Relaxed surfaces of NbMo3O8 (P1)

Miller indices refer to the conventional cell with roughly a = 5.7 Å, b = 4.9 Å, c = 5.6 Å, alpha = 90.0°, beta = 121.0°, gamma = 90.0°. A slab's termination, or an adsorbate's site, needn't be the most stable one. Unless it was free, the lattice is the bulk crystal's, which may come from another functional.

A (011) slab (18 Mo, 6 Nb and 48 O atoms), relaxed in RPBE with the first 44 atoms held:
72
Lattice="5.7297 0 0 -0.1204 13.9482 0 0 0 24.837" pbc="T T F"
O 5.727 0.086 6.3
O 5.66 6.952 6.335
O 2.802 7.06 6.3
O 2.735 13.926 6.335
Nb 1.405 6.823 7.535
Nb 4.21 13.797 7.535
O 4.242 1.957 7.634
O 1.416 2.165 7.589
O 1.412 4.804 7.556
O 4.237 5.064 7.605
O 1.317 8.931 7.634
O 4.22 9.139 7.589
O 4.216 11.778 7.556
O 1.312 12.038 7.605
Mo 1.436 0.18 7.657
Mo 5.494 3.508 7.741
Mo 4.241 7.154 7.657
Mo 2.569 10.482 7.741
Mo 3.023 3.504 7.861
Mo 0.098 10.479 7.861
O 0.061 0.015 9.087
O 2.795 0.033 9.112
O 2.865 6.989 9.087
O 5.6 7.007 9.112
O -0.018 3.53 9.621
O 2.786 10.504 9.621
O 2.897 3.512 9.752
O -0.028 10.487 9.752
Mo 2.729 0.011 11.097
O 1.446 1.58 11.138
Mo 1.346 3.598 11.137
Mo 5.533 6.985 11.097
O 4.25 8.554 11.138
Mo 4.151 10.572 11.137
O 4.351 1.363 11.161
Nb 4.464 3.344 11.205
O 4.303 5.43 11.199
O 1.394 5.585 11.164
Mo 3.035 6.958 11.246
O 1.426 8.337 11.161
Nb 1.539 10.318 11.205
O 1.378 12.405 11.199
O 4.198 12.559 11.164
Mo 0.11 13.932 11.246
O 2.824 3.5 12.595
O 5.629 10.474 12.595
O 0.085 3.492 12.72
O 2.89 10.466 12.72
O 0.069 0.07 13.211
O 2.874 7.044 13.211
O 2.891 0.043 13.262
O -0.034 7.017 13.262
Mo 2.733 3.503 14.484
Mo 5.537 10.477 14.484
Mo 4.386 0.162 14.587
Mo 0.267 3.5 14.604
O 1.497 5.087 14.625
Mo 1.461 7.137 14.587
Mo 3.072 10.474 14.604
O 4.302 12.061 14.625
O 4.35 2.164 14.721
O 1.425 9.139 14.721
O 1.525 1.971 14.78
O 4.329 4.798 14.832
O 4.33 8.945 14.78
O 1.403 11.772 14.832
Nb 4.364 6.815 14.905
Nb 1.439 13.789 14.905
O 0.043 0.061 15.992
O 0.078 6.959 16.05
O 2.847 7.035 15.992
O 2.882 13.933 16.05

A (011) slab with H added as an adsorbate (1 H, 36 Mo, 12 Nb and 96 O atoms), relaxed in RPBE with the first 88 atoms held:
145
Lattice="11.4594 0 0 -0.1204 13.9482 0 0 0 24.837" pbc="T T F"
O 0.044 0.059 6.348
O 5.774 0.059 6.348
O 0.078 6.955 6.289
O 2.849 7.033 6.348
O 5.808 6.955 6.289
O 8.579 7.033 6.348
O 2.883 13.929 6.289
O 8.613 13.929 6.289
Nb 4.366 6.811 7.435
Nb 10.096 6.811 7.435
Nb 1.441 13.785 7.435
Nb 7.171 13.785 7.435
O 4.33 4.796 7.51
O 10.06 4.796 7.51
O 1.405 11.77 7.51
O 7.135 11.77 7.51
O 1.527 1.969 7.564
O 7.257 1.969 7.564
O 4.35 2.162 7.619
O 10.08 2.162 7.619
O 4.332 8.943 7.564
O 10.062 8.943 7.564
O 1.425 9.136 7.619
O 7.155 9.136 7.619
Mo 0.268 3.497 7.737
Mo 5.998 3.497 7.737
O 1.499 5.083 7.716
O 7.229 5.083 7.716
Mo 3.073 10.471 7.737
Mo 8.803 10.471 7.737
O 4.304 12.057 7.716
O 10.033 12.057 7.716
Mo 4.388 0.161 7.75
Mo 10.117 0.161 7.75
Mo 1.463 7.136 7.75
Mo 7.192 7.136 7.75
Mo 2.735 3.5 7.862
Mo 8.465 3.5 7.862
Mo 5.54 10.474 7.862
Mo 11.269 10.474 7.862
O 2.891 0.04 9.075
O 8.621 0.04 9.075
O 0.069 0.068 9.127
O 5.799 0.068 9.127
O -0.034 7.014 9.075
O 2.873 7.042 9.127
O 5.696 7.014 9.075
O 8.603 7.042 9.127
O 0.068 3.482 9.621
O 5.798 3.482 9.621
O 2.873 10.456 9.621
O 8.602 10.456 9.621
O 2.844 3.506 9.757
O 8.574 3.506 9.757
O -0.081 10.48 9.757
O 5.649 10.48 9.757
Nb 4.464 3.344 11.132
Nb 10.194 3.344 11.132
O 4.303 5.43 11.138
O 10.032 5.43 11.138
Mo 3.035 6.958 11.091
Mo 8.765 6.958 11.091
Nb 1.539 10.318 11.132
Nb 7.269 10.318 11.132
O 1.378 12.405 11.138
O 7.107 12.405 11.138
Mo 0.11 13.932 11.091
Mo 5.84 13.932 11.091
Mo 2.729 0.011 11.24
Mo 8.459 0.011 11.24
O 4.351 1.363 11.176
O 10.081 1.363 11.176
O 1.446 1.58 11.199
O 7.175 1.58 11.199
Mo 1.346 3.598 11.2
Mo 7.076 3.598 11.2
O 1.394 5.585 11.173
O 7.124 5.585 11.173
Mo 5.533 6.985 11.24
Mo 11.263 6.985 11.24
O 1.426 8.337 11.176
O 7.155 8.337 11.176
O 4.25 8.554 11.199
O 9.98 8.554 11.199
Mo 4.151 10.572 11.2
Mo 9.88 10.572 11.2
O 4.198 12.559 11.173
O 9.928 12.559 11.173
O 2.922 3.505 12.595
O 8.651 3.503 12.602
O -0.001 10.497 12.607
O 5.721 10.49 12.61
O -0.018 3.505 12.722
O 5.706 3.502 12.722
O 2.782 10.495 12.719
O 8.513 10.487 12.722
O 2.837 0.012 13.175
O 8.466 0.039 13.209
O 2.845 6.967 13.166
O 5.661 6.982 13.231
O 8.702 7.008 13.202
O 11.317 7.01 13.18
O -0.045 13.942 13.234
O 5.641 13.946 13.275
Mo 3.028 3.504 14.481
Mo 8.76 3.494 14.486
Mo 0.108 10.47 14.492
Mo 5.831 10.485 14.498
Mo 5.507 3.503 14.603
Mo 11.25 3.497 14.604
Mo 2.585 10.466 14.6
Mo 8.314 10.478 14.598
Mo 1.552 0.134 14.735
O 4.234 1.946 14.723
O 10.013 1.934 14.701
O 9.977 5.042 14.742
O 4.252 5.07 14.724
Mo 4.187 7.132 14.696
Mo 9.94 7.13 14.697
O 1.341 8.913 14.696
Nb 4.074 13.833 14.688
Mo 7.196 0.155 14.764
O 1.456 2.144 14.771
O 7.16 2.172 14.783
O 1.434 4.799 14.78
O 7.139 4.803 14.778
Nb 1.597 6.842 14.761
O 7.037 8.935 14.751
O 4.224 9.116 14.754
O 9.959 9.156 14.765
O 4.187 11.787 14.809
O 9.968 11.785 14.787
O 1.357 12.036 14.79
O 7.057 12.029 14.775
Nb 10.166 13.825 14.816
Nb 6.893 6.839 14.876
O 11.381 6.99 15.849
O 8.647 0.012 15.91
O 5.757 0.07 15.921
O 8.509 7.037 15.927
O 5.626 6.904 16.204
O 2.803 6.974 16.191
O -0.062 13.941 16.179
O 2.906 0.061 16.331
H 2.589 13.563 17.168

A (011) slab with H added as an adsorbate (1 H, 36 Mo, 12 Nb and 96 O atoms), relaxed in RPBE with the first 88 atoms held:
145
Lattice="11.4594 0 0 -0.1204 13.9482 0 0 0 24.837" pbc="T T F"
O 5.727 0.086 6.3
O 11.457 0.086 6.3
O 5.66 6.952 6.335
O 11.39 6.952 6.335
O 2.802 7.06 6.3
O 8.532 7.06 6.3
O 2.735 13.926 6.335
O 8.465 13.926 6.335
Nb 1.405 6.823 7.535
Nb 7.135 6.823 7.535
Nb 4.21 13.797 7.535
Nb 9.94 13.797 7.535
O 4.242 1.957 7.634
O 9.971 1.957 7.634
O 1.416 2.165 7.589
O 7.145 2.165 7.589
O 1.412 4.804 7.556
O 7.142 4.804 7.556
O 4.237 5.064 7.605
O 9.966 5.064 7.605
O 1.317 8.931 7.634
O 7.046 8.931 7.634
O 4.22 9.139 7.589
O 9.95 9.139 7.589
O 4.216 11.778 7.556
O 9.946 11.778 7.556
O 1.312 12.038 7.605
O 7.041 12.038 7.605
Mo 1.436 0.18 7.657
Mo 7.166 0.18 7.657
Mo 5.494 3.508 7.741
Mo 11.223 3.508 7.741
Mo 4.241 7.154 7.657
Mo 9.971 7.154 7.657
Mo 2.569 10.482 7.741
Mo 8.298 10.482 7.741
Mo 3.023 3.504 7.861
Mo 8.753 3.504 7.861
Mo 0.098 10.479 7.861
Mo 5.828 10.479 7.861
O 0.061 0.015 9.087
O 2.795 0.033 9.112
O 5.791 0.015 9.087
O 8.525 0.033 9.112
O 2.865 6.989 9.087
O 5.6 7.007 9.112
O 8.595 6.989 9.087
O 11.329 7.007 9.112
O -0.018 3.53 9.621
O 5.711 3.53 9.621
O 2.786 10.504 9.621
O 8.516 10.504 9.621
O 2.897 3.512 9.752
O 8.626 3.512 9.752
O -0.028 10.487 9.752
O 5.701 10.487 9.752
Mo 2.729 0.011 11.097
Mo 8.459 0.011 11.097
O 1.446 1.58 11.138
O 7.175 1.58 11.138
Mo 1.346 3.598 11.137
Mo 7.076 3.598 11.137
Mo 5.533 6.985 11.097
Mo 11.263 6.985 11.097
O 4.25 8.554 11.138
O 9.98 8.554 11.138
Mo 4.151 10.572 11.137
Mo 9.88 10.572 11.137
O 4.351 1.363 11.161
O 10.081 1.363 11.161
Nb 4.464 3.344 11.205
Nb 10.194 3.344 11.205
O 4.303 5.43 11.199
O 10.032 5.43 11.199
O 1.394 5.585 11.164
O 7.124 5.585 11.164
Mo 3.035 6.958 11.246
Mo 8.765 6.958 11.246
O 1.426 8.337 11.161
O 7.155 8.337 11.161
Nb 1.539 10.318 11.205
Nb 7.269 10.318 11.205
O 1.378 12.405 11.199
O 7.107 12.405 11.199
O 4.198 12.559 11.164
O 9.928 12.559 11.164
Mo 0.11 13.932 11.246
Mo 5.84 13.932 11.246
O 2.825 3.508 12.596
O 8.552 3.501 12.599
O 5.626 10.467 12.602
O 11.363 10.468 12.601
O 0.092 3.503 12.725
O 5.809 3.502 12.728
O 2.894 10.462 12.721
O 8.622 10.461 12.721
O 2.876 0.02 13.185
O 5.894 0.018 13.234
O 0.062 0.059 13.176
O 8.739 0.053 13.202
O 2.927 7.004 13.18
O 8.557 7.028 13.199
O -0.033 6.991 13.255
O 5.678 7 13.27
Mo 2.741 3.489 14.483
Mo 8.47 3.494 14.485
Mo 5.543 10.47 14.492
Mo 11.28 10.465 14.492
Mo 10.081 0.14 14.609
Mo 0.273 3.486 14.611
Mo 5.989 3.504 14.614
Mo 3.068 10.477 14.604
Mo 8.802 10.458 14.602
O 10.032 12.031 14.647
O 4.306 12.067 14.639
Mo 4.337 0.142 14.662
O 4.35 2.139 14.745
O 10.076 2.177 14.723
O 1.532 5.08 14.715
O 7.229 5.067 14.668
Nb 4.193 6.848 14.739
Mo 1.581 7.096 14.714
Mo 7.2 7.109 14.682
O 7.16 9.141 14.745
O 1.541 1.956 14.785
O 7.232 1.966 14.778
O 10.078 4.795 14.828
O 4.302 8.936 14.78
O 10.081 8.925 14.787
O 1.457 9.128 14.767
O 1.422 11.772 14.809
O 7.122 11.764 14.834
Nb 1.602 13.796 14.836
O 4.286 4.807 14.868
Nb 10.28 6.822 14.884
Nb 6.933 13.807 14.917
O 0.036 0.058 15.839
O 8.693 0.015 15.909
O 5.818 6.989 15.905
O 8.633 7.019 15.898
O 0.119 6.911 16.181
O 2.875 13.887 16.196
O 5.626 13.945 16.199
O 2.888 7.109 16.363
H 2.634 6.591 17.142

A (011) slab (36 Mo, 12 Nb and 96 O atoms), relaxed in RPBE with the first 88 atoms held:
144
Lattice="11.4594 0 0 -0.1204 13.9482 0 0 0 24.837" pbc="T T F"
O 0.044 0.059 6.348
O 5.774 0.059 6.348
O 0.078 6.955 6.289
O 2.849 7.033 6.348
O 5.808 6.955 6.289
O 8.579 7.033 6.348
O 2.883 13.929 6.289
O 8.613 13.929 6.289
Nb 4.366 6.811 7.435
Nb 10.096 6.811 7.435
Nb 1.441 13.785 7.435
Nb 7.171 13.785 7.435
O 4.33 4.796 7.51
O 10.06 4.796 7.51
O 1.405 11.77 7.51
O 7.135 11.77 7.51
O 1.527 1.969 7.564
O 7.257 1.969 7.564
O 4.35 2.162 7.619
O 10.08 2.162 7.619
O 4.332 8.943 7.564
O 10.062 8.943 7.564
O 1.425 9.136 7.619
O 7.155 9.136 7.619
Mo 0.268 3.497 7.737
Mo 5.998 3.497 7.737
O 1.499 5.083 7.716
O 7.229 5.083 7.716
Mo 3.073 10.471 7.737
Mo 8.803 10.471 7.737
O 4.304 12.057 7.716
O 10.033 12.057 7.716
Mo 4.388 0.161 7.75
Mo 10.117 0.161 7.75
Mo 1.463 7.136 7.75
Mo 7.192 7.136 7.75
Mo 2.735 3.5 7.862
Mo 8.465 3.5 7.862
Mo 5.54 10.474 7.862
Mo 11.269 10.474 7.862
O 2.891 0.04 9.075
O 8.621 0.04 9.075
O 0.069 0.068 9.127
O 5.799 0.068 9.127
O -0.034 7.014 9.075
O 2.873 7.042 9.127
O 5.696 7.014 9.075
O 8.603 7.042 9.127
O 0.068 3.482 9.621
O 5.798 3.482 9.621
O 2.873 10.456 9.621
O 8.602 10.456 9.621
O 2.844 3.506 9.757
O 8.574 3.506 9.757
O -0.081 10.48 9.757
O 5.649 10.48 9.757
Nb 4.464 3.344 11.132
Nb 10.194 3.344 11.132
O 4.303 5.43 11.138
O 10.032 5.43 11.138
Mo 3.035 6.958 11.091
Mo 8.765 6.958 11.091
Nb 1.539 10.318 11.132
Nb 7.269 10.318 11.132
O 1.378 12.405 11.138
O 7.107 12.405 11.138
Mo 0.11 13.932 11.091
Mo 5.84 13.932 11.091
Mo 2.729 0.011 11.24
Mo 8.459 0.011 11.24
O 4.351 1.363 11.176
O 10.081 1.363 11.176
O 1.446 1.58 11.199
O 7.175 1.58 11.199
Mo 1.346 3.598 11.2
Mo 7.076 3.598 11.2
O 1.394 5.585 11.173
O 7.124 5.585 11.173
Mo 5.533 6.985 11.24
Mo 11.263 6.985 11.24
O 1.426 8.337 11.176
O 7.155 8.337 11.176
O 4.25 8.554 11.199
O 9.98 8.554 11.199
Mo 4.151 10.572 11.2
Mo 9.88 10.572 11.2
O 4.198 12.559 11.173
O 9.928 12.559 11.173
O 2.915 3.505 12.596
O 8.645 3.514 12.6
O -0.007 10.484 12.595
O 5.718 10.485 12.601
O -0.027 3.52 12.722
O 5.702 3.505 12.722
O 2.777 10.49 12.721
O 8.508 10.483 12.723
O 0.032 0 13.159
O 2.848 0.009 13.236
O 5.896 0.042 13.197
O 8.511 0.04 13.181
O 2.837 6.973 13.162
O 5.652 6.986 13.233
O 8.697 7.015 13.198
O 11.314 7.012 13.181
Mo 3.013 3.505 14.483
Mo 8.742 3.507 14.484
Mo 0.09 10.472 14.48
Mo 5.814 10.489 14.487
Mo 5.489 3.504 14.598
Mo 11.22 3.519 14.601
Mo 2.563 10.488 14.601
Mo 8.297 10.483 14.599
Mo 1.36 0.172 14.694
Mo 7.116 0.169 14.699
O 9.987 1.958 14.686
O 1.399 2.147 14.75
O 4.23 5.071 14.716
O 9.955 5.061 14.746
Mo 4.17 7.147 14.694
Mo 9.922 7.143 14.7
O 1.334 8.924 14.688
O 1.299 12.046 14.722
O 7.037 12.035 14.737
Nb 10.112 13.823 14.747
O 4.219 1.955 14.755
O 7.134 2.187 14.769
O 1.423 4.805 14.778
O 7.114 4.811 14.782
Nb 1.581 6.849 14.753
O 7.022 8.939 14.753
O 4.204 9.123 14.755
O 9.939 9.159 14.766
O 4.196 11.785 14.793
O 9.952 11.779 14.765
Nb 6.875 6.846 14.881
Nb 3.946 13.819 14.888
O 8.565 0.031 15.84
O 11.37 7.002 15.841
O 5.692 0.064 15.928
O 8.495 7.043 15.927
O 11.438 0.006 16.181
O 5.602 6.904 16.201
O 2.789 6.977 16.184
O 2.674 13.882 16.206

A (011) slab (36 Mo, 12 Nb and 96 O atoms), relaxed in RPBE with the first 88 atoms held:
144
Lattice="11.4594 0 0 -0.1204 13.9482 0 0 0 24.837" pbc="T T F"
O 5.727 0.086 6.3
O 11.457 0.086 6.3
O 5.66 6.952 6.335
O 11.39 6.952 6.335
O 2.802 7.06 6.3
O 8.532 7.06 6.3
O 2.735 13.926 6.335
O 8.465 13.926 6.335
Nb 1.405 6.823 7.535
Nb 7.135 6.823 7.535
Nb 4.21 13.797 7.535
Nb 9.94 13.797 7.535
O 4.242 1.957 7.634
O 9.971 1.957 7.634
O 1.416 2.165 7.589
O 7.145 2.165 7.589
O 1.412 4.804 7.556
O 7.142 4.804 7.556
O 4.237 5.064 7.605
O 9.966 5.064 7.605
O 1.317 8.931 7.634
O 7.046 8.931 7.634
O 4.22 9.139 7.589
O 9.95 9.139 7.589
O 4.216 11.778 7.556
O 9.946 11.778 7.556
O 1.312 12.038 7.605
O 7.041 12.038 7.605
Mo 1.436 0.18 7.657
Mo 7.166 0.18 7.657
Mo 5.494 3.508 7.741
Mo 11.223 3.508 7.741
Mo 4.241 7.154 7.657
Mo 9.971 7.154 7.657
Mo 2.569 10.482 7.741
Mo 8.298 10.482 7.741
Mo 3.023 3.504 7.861
Mo 8.753 3.504 7.861
Mo 0.098 10.479 7.861
Mo 5.828 10.479 7.861
O 0.061 0.015 9.087
O 2.795 0.033 9.112
O 5.791 0.015 9.087
O 8.525 0.033 9.112
O 2.865 6.989 9.087
O 5.6 7.007 9.112
O 8.595 6.989 9.087
O 11.329 7.007 9.112
O -0.018 3.53 9.621
O 5.711 3.53 9.621
O 2.786 10.504 9.621
O 8.516 10.504 9.621
O 2.897 3.512 9.752
O 8.626 3.512 9.752
O -0.028 10.487 9.752
O 5.701 10.487 9.752
Mo 2.729 0.011 11.097
Mo 8.459 0.011 11.097
O 1.446 1.58 11.138
O 7.175 1.58 11.138
Mo 1.346 3.598 11.137
Mo 7.076 3.598 11.137
Mo 5.533 6.985 11.097
Mo 11.263 6.985 11.097
O 4.25 8.554 11.138
O 9.98 8.554 11.138
Mo 4.151 10.572 11.137
Mo 9.88 10.572 11.137
O 4.351 1.363 11.161
O 10.081 1.363 11.161
Nb 4.464 3.344 11.205
Nb 10.194 3.344 11.205
O 4.303 5.43 11.199
O 10.032 5.43 11.199
O 1.394 5.585 11.164
O 7.124 5.585 11.164
Mo 3.035 6.958 11.246
Mo 8.765 6.958 11.246
O 1.426 8.337 11.161
O 7.155 8.337 11.161
Nb 1.539 10.318 11.205
Nb 7.269 10.318 11.205
O 1.378 12.405 11.199
O 7.107 12.405 11.199
O 4.198 12.559 11.164
O 9.928 12.559 11.164
Mo 0.11 13.932 11.246
Mo 5.84 13.932 11.246
O 2.822 3.502 12.598
O 8.55 3.498 12.599
O 5.623 10.474 12.598
O 11.357 10.477 12.598
O 0.089 3.486 12.718
O 5.809 3.496 12.722
O 2.889 10.46 12.721
O 8.618 10.47 12.72
O 2.872 0.026 13.178
O 5.887 0.018 13.237
O 0.062 0.066 13.177
O 8.737 0.059 13.201
O -0.052 7.002 13.176
O 2.964 6.996 13.239
O 5.812 7.034 13.202
O 8.596 7.036 13.177
Mo 2.727 3.511 14.486
Mo 8.457 3.498 14.488
Mo 5.533 10.474 14.485
Mo 11.26 10.484 14.488
Mo 10.071 0.156 14.613
Mo 0.261 3.496 14.603
Mo 5.982 3.504 14.605
O 1.486 5.097 14.631
Mo 7.147 7.129 14.613
Mo 3.062 10.475 14.604
Mo 8.791 10.472 14.603
O 4.29 12.066 14.636
Mo 4.321 0.155 14.66
O 4.34 2.143 14.741
O 10.068 2.186 14.729
O 7.219 5.068 14.652
Mo 1.395 7.131 14.659
O 1.412 9.119 14.746
O 7.143 9.158 14.722
O 10.022 12.048 14.651
O 1.538 1.972 14.774
O 7.223 1.964 14.776
O 4.306 4.8 14.849
O 10.071 4.799 14.798
Nb 10.247 6.828 14.821
O 4.306 8.941 14.785
O 10.065 8.943 14.767
O 1.417 11.777 14.807
O 7.108 11.771 14.838
Nb 1.593 13.802 14.826
Nb 4.119 6.839 14.927
Nb 6.923 13.813 14.922
O 0.03 0.071 15.833
O 8.565 7.042 15.832
O 8.686 0.024 15.91
O 5.762 6.993 15.911
O 0.06 6.917 16.186
O 2.806 6.977 16.197
O 2.865 13.895 16.189
O 5.61 13.942 16.194
